Relaxed structures: Fm-3m NaF(100) on P2/c InNbO4(010)

5 cells of NaF(100) on 2 of InNbO4(010), with [031] along [101]; the film is strained by +1.4% and −4.7% in the plane and +0.8% along its normal. The learned potential PET-MAD placed the film on the substrate, for up to three pairs of terminations. DFT then relaxed up to 6 Å on each side of the interface, with the rest of the substrate held and the rest of the film rigid, and the same atoms of each slab alone.

The interface (40 F, 16 In, 40 Na, 16 Nb and 64 O atoms), relaxed in r2SCAN+rVV10:
176
Lattice="-4.7572 5.1455 0 -4.9411 -5.1455 0 0 0 53.76" pbc="T T F"
O -3.642 -2.862 6.648
O -6.109 0.301 6.646
O -1.26 0.301 6.646
O -3.55 2.283 6.648
In -4.877 -1.278 7.232
In -4.785 3.867 7.232
Nb -7.256 1.291 7.739
Nb -2.406 1.291 7.739
O -6.257 -2.316 8.303
O -8.339 -0.249 8.304
O -3.49 -0.249 8.304
O -6.165 2.829 8.303
O -3.532 -2.855 9.444
O -6.212 0.286 9.444
O -1.363 0.286 9.444
O -3.44 2.29 9.444
Nb -7.296 -1.284 9.933
Nb -2.447 -1.284 9.933
In -4.918 -3.858 10.682
In -4.826 1.287 10.682
O -6.052 -2.074 11.088
O -8.544 -0.5 11.088
O -3.695 -0.5 11.088
O -5.96 3.071 11.088
O -3.737 -3.08 12.427
O -6.007 0.507 12.427
O -1.158 0.507 12.427
O -3.645 2.065 12.427
In -4.872 -1.286 12.799
In -4.78 3.859 12.799
Nb -7.251 1.286 13.606
Nb -2.402 1.286 13.606
O -6.269 -2.259 14.051
O -8.325 -0.314 14.051
O -3.476 -0.314 14.051
O -6.177 2.887 14.051
O -3.522 -2.887 15.226
O -6.223 0.314 15.226
O -1.373 0.314 15.226
O -3.43 2.259 15.226
Nb -7.297 -1.286 15.671
Nb -2.448 -1.286 15.671
In -4.918 -3.859 16.478
In -4.826 1.286 16.478
O -6.053 -2.065 16.85
O -8.54 -0.507 16.85
O -3.691 -0.507 16.85
O -5.961 3.08 16.85
O -3.737 -3.08 18.211
O -6.007 0.507 18.211
O -1.158 0.507 18.211
O -3.645 2.065 18.211
In -4.872 -1.286 18.582
In -4.78 3.859 18.582
Nb -7.251 1.286 19.389
Nb -2.402 1.286 19.389
O -6.269 -2.259 19.835
O -8.325 -0.314 19.835
O -3.476 -0.314 19.835
O -6.177 2.887 19.835
O -3.522 -2.887 21.009
O -6.223 0.314 21.009
O -1.373 0.314 21.009
O -3.43 2.259 21.009
Nb -7.297 -1.286 21.454
Nb -2.448 -1.286 21.454
In -4.918 -3.859 22.262
In -4.826 1.286 22.262
O -6.053 -2.065 22.633
O -8.54 -0.507 22.633
O -3.691 -0.507 22.633
O -5.961 3.08 22.633
O -3.736 -3.076 23.981
O -6.007 0.504 23.981
O -1.161 0.504 23.986
O -3.64 2.068 23.986
In -4.871 -1.286 24.359
In -4.779 3.859 24.372
Nb -7.25 1.286 25.158
Nb -2.401 1.286 25.155
O -6.284 -2.261 25.59
O -8.333 -0.302 25.616
O -3.458 -0.312 25.591
O -6.167 2.874 25.616
O -3.526 -2.847 26.768
O -6.214 0.274 26.768
O -1.332 0.32 26.813
O -3.467 2.251 26.813
Nb -7.28 -1.338 27.257
Nb -2.459 -1.236 27.258
In -4.815 -3.873 27.98
In -4.924 1.299 27.98
O -6.096 -2.226 28.385
O -8.423 -0.437 28.418
O -3.643 -0.347 28.386
O -6.075 3.007 28.418
F -4.106 -3.444 30.086
F -5.629 0.868 30.087
Na -4.865 -1.288 30.265
Na -7.769 -0.361 30.64
Na -6.722 2.925 30.642
F -6.745 -2.306 31.143
F -2.986 -0.275 31.143
Na -1.014 0.73 31.071
Na -3.776 1.834 31.072
F -4.774 3.854 31.116
F -7.759 -0.179 33.198
F -6.73 2.742 33.197
Na -6.827 -2.274 33.322
Na -2.905 -0.308 33.322
F -0.941 0.78 33.337
F -3.849 1.783 33.337
Na -4.774 3.854 33.3
Na -3.957 -3.307 33.35
F -4.866 -1.291 33.404
Na -5.775 0.725 33.352
F -3.925 -3.351 35.63
F -6.833 -2.308 35.627
Na -4.864 -1.292 35.647
Na -7.762 -0.257 35.599
F -2.896 -0.275 35.627
F -5.803 0.768 35.63
Na -0.952 0.775 35.619
Na -3.835 1.787 35.62
Na -6.725 2.819 35.599
F -4.772 3.853 35.602
Na -3.93 -3.35 37.922
Na -6.822 -2.321 37.922
F -4.863 -1.292 37.922
F -7.755 -0.263 37.922
Na -2.905 -0.263 37.922
Na -5.797 0.766 37.922
F -0.947 0.766 37.922
F -3.838 1.795 37.922
F -6.73 2.824 37.922
Na -4.772 3.853 37.922
F -3.93 -3.35 40.212
F -6.822 -2.321 40.212
Na -4.863 -1.292 40.212
Na -7.755 -0.263 40.212
F -2.905 -0.263 40.212
F -5.797 0.766 40.212
Na -0.947 0.766 40.212
Na -3.838 1.795 40.212
Na -6.73 2.824 40.212
F -4.772 3.853 40.212
Na -3.93 -3.35 42.503
Na -6.822 -2.321 42.503
F -4.863 -1.292 42.503
F -7.755 -0.263 42.503
Na -2.905 -0.263 42.503
Na -5.797 0.766 42.503
F -0.947 0.766 42.503
F -3.838 1.795 42.503
F -6.73 2.824 42.503
Na -4.772 3.853 42.503
F -3.924 -3.347 44.801
F -6.815 -2.318 44.801
Na -4.858 -1.289 44.809
Na -7.749 -0.26 44.809
F -2.899 -0.26 44.801
F -5.79 0.769 44.801
Na -0.942 0.769 44.809
Na -3.833 1.798 44.809
Na -6.724 2.827 44.809
F -4.765 3.857 44.801
Na -3.931 -3.352 47.093
Na -6.822 -2.323 47.093
F -4.863 -1.293 47.132
F -7.755 -0.264 47.132
Na -2.906 -0.265 47.093
Na -5.797 0.764 47.093
F -0.947 0.765 47.132
F -3.838 1.794 47.132
F -6.73 2.823 47.132
Na -4.772 3.852 47.093

The strained slab of Fm-3m NaF(100) alone (40 F and 40 Na atoms), relaxed in r2SCAN+rVV10:
80
Lattice="-4.7572 5.1455 0 -4.9411 -5.1455 0 0 0 30.24" pbc="T T F"
F -3.93 -3.352 7.066
F -6.822 -2.324 7.065
Na -4.863 -1.295 7.082
Na -7.755 -0.265 7.082
F -2.905 -0.266 7.066
F -5.796 0.762 7.065
Na -0.948 0.764 7.082
Na -3.838 1.791 7.083
Na -6.729 2.82 7.083
F -4.771 3.851 7.066
Na -3.931 -3.351 9.376
Na -6.822 -2.322 9.372
F -4.863 -1.294 9.379
F -7.754 -0.264 9.378
Na -2.905 -0.266 9.372
Na -5.796 0.762 9.376
F -0.947 0.765 9.378
F -3.838 1.793 9.378
F -6.729 2.822 9.378
Na -4.771 3.852 9.373
F -3.929 -3.352 11.68
F -6.82 -2.322 11.679
Na -4.862 -1.294 11.681
Na -7.754 -0.264 11.68
F -2.904 -0.265 11.679
F -5.795 0.765 11.68
Na -0.947 0.765 11.68
Na -3.837 1.794 11.68
Na -6.728 2.823 11.68
F -4.77 3.852 11.68
Na -3.928 -3.351 13.982
Na -6.819 -2.322 13.982
F -4.861 -1.293 13.982
F -7.752 -0.264 13.982
Na -2.903 -0.264 13.982
Na -5.794 0.765 13.982
F -0.945 0.765 13.982
F -3.836 1.794 13.982
F -6.727 2.823 13.982
Na -4.769 3.853 13.982
F -3.928 -3.351 16.272
F -6.819 -2.322 16.272
Na -4.861 -1.293 16.272
Na -7.752 -0.264 16.272
F -2.903 -0.264 16.272
F -5.794 0.765 16.272
Na -0.945 0.765 16.272
Na -3.836 1.794 16.272
Na -6.727 2.823 16.272
F -4.769 3.853 16.272
Na -3.928 -3.351 18.562
Na -6.819 -2.322 18.562
F -4.861 -1.293 18.562
F -7.752 -0.264 18.562
Na -2.903 -0.264 18.562
Na -5.794 0.765 18.562
F -0.945 0.765 18.562
F -3.836 1.794 18.562
F -6.727 2.823 18.562
Na -4.769 3.853 18.562
F -3.921 -3.348 20.86
F -6.812 -2.319 20.86
Na -4.856 -1.29 20.868
Na -7.747 -0.261 20.868
F -2.896 -0.26 20.86
F -5.787 0.769 20.86
Na -0.94 0.768 20.868
Na -3.831 1.797 20.868
Na -6.722 2.827 20.868
F -4.762 3.856 20.86
Na -3.929 -3.353 23.153
Na -6.82 -2.324 23.153
F -4.861 -1.294 23.191
F -7.752 -0.265 23.191
Na -2.904 -0.266 23.153
Na -5.795 0.763 23.153
F -0.945 0.764 23.191
F -3.836 1.793 23.191
F -6.727 2.822 23.191
Na -4.77 3.851 23.153
